Relaxed structures: Im-3m Mo(110) on C2/c SrGa4O7(001)

9 cells of Mo(110) on 1 of SrGa4O7(001), with [1-15] along [1-10]; the film is strained by +0.8% and −2.5% in the plane and +0.7% along its normal. The learned potential PET-MAD placed the film on the substrate, for up to three pairs of terminations. DFT then relaxed up to 6 Å on each side of the interface, with the rest of the substrate held and the rest of the film rigid, and the same atoms of each slab alone.

The interface (Ga28Mo54O49Sr7), relaxed in r2SCAN+rVV10:
138
Lattice="8.1554 0 0 2.9508 7.6028 0 0 0 44.8" pbc="T T F"
O 0.523 1.129 6.842
O 6.069 3.232 7.061
O 4.337 5.759 7.145
O 9.598 6.883 7.424
Ga 3.28 7.075 7.59
Sr 5.221 1.294 7.673
Ga 1.445 2.208 7.819
Ga 5.489 4.641 7.924
Ga 8.845 5.499 8.234
O 9.634 3.9 8.3
O 7.049 5.666 8.582
O 2.806 1.517 8.851
O 4.863 4.146 9.648
O 3.468 7.36 9.56
O 6.196 1.445 9.934
Ga 2.104 0.477 10.218
O 9.13 5.996 10.218
Ga 7.239 5.741 10.437
Ga 7.1 0.005 10.507
Sr 2.636 3.819 10.507
Ga 5.755 3.009 10.743
O 6.227 7.035 11.125
O 7.158 4.127 11.357
O 1.694 1.714 11.539
O 4.652 2.656 12.172
O 7.431 0.219 12.365
O 3.005 4.928 12.649
Ga 0.603 1.399 12.959
Sr 3.845 0.538 13.231
Ga 7.419 4.404 13.195
O 8.235 6.038 13.231
Ga 10.054 6.207 13.266
Ga 4.214 3.872 13.502
O 8.211 2.909 13.812
O 5.795 4.682 14.096
O 1.578 0.551 14.29
O 3.522 2.94 14.918
O 10.411 6.412 15.111
O 5.044 0.582 15.395
Ga 3.836 7.222 15.706
Ga 6.152 4.886 15.941
Sr 1.255 2.953 15.977
O 7.971 5.056 15.977
Ga 8.787 6.69 16.012
Ga 4.497 2.092 16.248
O 5.045 6.165 16.559
O 5.824 3.272 16.842
O 0.447 0.835 17.036
O 3.377 1.783 17.664
O 9.107 6.949 17.858
O 1.73 4.056 18.141
Ga 7.483 0.527 18.452
Ga 6.144 3.531 18.688
O 6.96 5.165 18.723
Sr 5.521 7.268 18.723
Ga 8.779 5.335 18.758
Ga 2.939 2.999 18.994
O 6.936 2.036 19.305
O 4.52 3.809 19.588
O 3.254 7.281 19.782
O 2.28 2.063 20.407
O 9.129 5.557 20.612
O 6.692 7.273 20.98
Ga 2.549 6.358 21.193
Ga 4.892 4.007 21.38
Sr 8.144 2.11 21.513
O 6.681 4.217 21.504
Ga 7.549 5.808 21.607
Ga 3.26 1.249 21.746
O 3.767 5.266 21.994
O 4.66 2.39 22.292
O 10.317 7.544 22.575
O 2.093 0.997 23.121
O 7.906 6.049 23.443
O 8.501 3.14 23.667
Sr 4.493 6.403 23.952
Ga 9.227 7.237 24.008
Ga 4.851 2.735 24.129
O 5.84 4.247 24.542
Ga 1.609 2.12 24.57
Ga 7.755 4.506 24.635
O 3.179 3.297 24.689
O 5.457 1.119 24.799
O 10.335 6.369 25.322
Mo 3.062 3.308 26.743
Mo 5.985 4.245 26.804
Mo 5.13 1.642 26.918
Mo 8.146 2.573 26.905
Mo 9.176 5.092 26.872
Mo 7.143 0.033 27.002
Mo 1.982 0.846 26.987
Mo 3.877 5.881 27.018
Mo 6.993 6.739 26.97
Mo 0.495 0.433 29.114
Mo 3.543 1.29 29.113
Mo 6.586 2.145 29.108
Mo 1.463 2.973 29.093
Mo 4.523 3.785 29.099
Mo 7.557 4.638 29.108
Mo 2.467 5.465 29.131
Mo 5.521 6.316 29.102
Mo 8.549 7.174 29.098
Mo 7.129 0.001 31.341
Mo 2.027 0.853 31.346
Mo 5.068 1.69 31.339
Mo 8.11 2.535 31.342
Mo 6.046 4.227 31.349
Mo 9.085 5.063 31.343
Mo 3.986 5.909 31.347
Mo 7.029 6.756 31.348
Mo 3.003 3.381 31.358
Mo 0.498 0.422 33.6
Mo 3.545 1.267 33.6
Mo 6.591 2.112 33.6
Mo 1.482 2.957 33.6
Mo 4.528 3.801 33.6
Mo 7.575 4.646 33.6
Mo 2.466 5.491 33.6
Mo 5.512 6.336 33.6
Mo 8.558 7.18 33.6
Mo 7.13 0 35.836
Mo 2.022 0.845 35.836
Mo 5.068 1.69 35.836
Mo 8.114 2.534 35.836
Mo 3.005 3.379 35.836
Mo 6.051 4.224 35.836
Mo 9.098 5.069 35.836
Mo 3.989 5.913 35.836
Mo 7.035 6.758 35.836
Mo 0.5 0.421 37.99
Mo 3.546 1.265 37.99
Mo 6.592 2.11 37.99
Mo 1.483 2.955 37.99
Mo 4.53 3.8 37.99
Mo 7.576 4.644 37.99
Mo 2.467 5.489 37.99
Mo 5.513 6.334 37.99
Mo 8.559 7.178 37.99

The strained slab of Im-3m Mo(110) alone (Mo54), relaxed in r2SCAN+rVV10:
54
Lattice="8.1554 0 0 2.9508 7.6028 0 0 0 25.6" pbc="T T F"
Mo 2.219 0.828 7.268
Mo 5.265 1.674 7.268
Mo 8.312 2.519 7.269
Mo 3.203 3.363 7.269
Mo 6.249 4.207 7.269
Mo 9.296 5.052 7.269
Mo 4.186 5.898 7.269
Mo 7.232 6.743 7.269
Mo 10.279 7.587 7.269
Mo 0.696 0.407 9.421
Mo 3.742 1.252 9.421
Mo 6.789 2.096 9.42
Mo 1.679 2.94 9.42
Mo 4.726 3.786 9.42
Mo 7.772 4.631 9.42
Mo 2.663 5.475 9.421
Mo 5.709 6.32 9.421
Mo 8.756 7.165 9.42
Mo 2.219 0.829 11.662
Mo 5.265 1.673 11.662
Mo 8.312 2.518 11.662
Mo 3.202 3.363 11.662
Mo 6.249 4.208 11.662
Mo 9.295 5.053 11.662
Mo 4.186 5.897 11.662
Mo 7.232 6.742 11.662
Mo 10.279 7.587 11.662
Mo 0.696 0.406 13.915
Mo 3.742 1.251 13.915
Mo 6.788 2.096 13.915
Mo 1.679 2.941 13.915
Mo 4.726 3.785 13.915
Mo 7.772 4.63 13.915
Mo 2.663 5.475 13.915
Mo 5.709 6.32 13.915
Mo 8.756 7.165 13.915
Mo 2.219 0.829 16.152
Mo 5.265 1.674 16.152
Mo 8.312 2.518 16.152
Mo 3.203 3.363 16.152
Mo 6.249 4.208 16.152
Mo 9.295 5.053 16.152
Mo 4.186 5.897 16.152
Mo 7.232 6.742 16.152
Mo 10.279 7.587 16.152
Mo 0.697 0.405 18.306
Mo 3.744 1.249 18.306
Mo 6.79 2.094 18.306
Mo 1.681 2.939 18.306
Mo 4.727 3.784 18.306
Mo 7.773 4.629 18.306
Mo 2.664 5.473 18.306
Mo 5.711 6.318 18.306
Mo 8.757 7.163 18.306
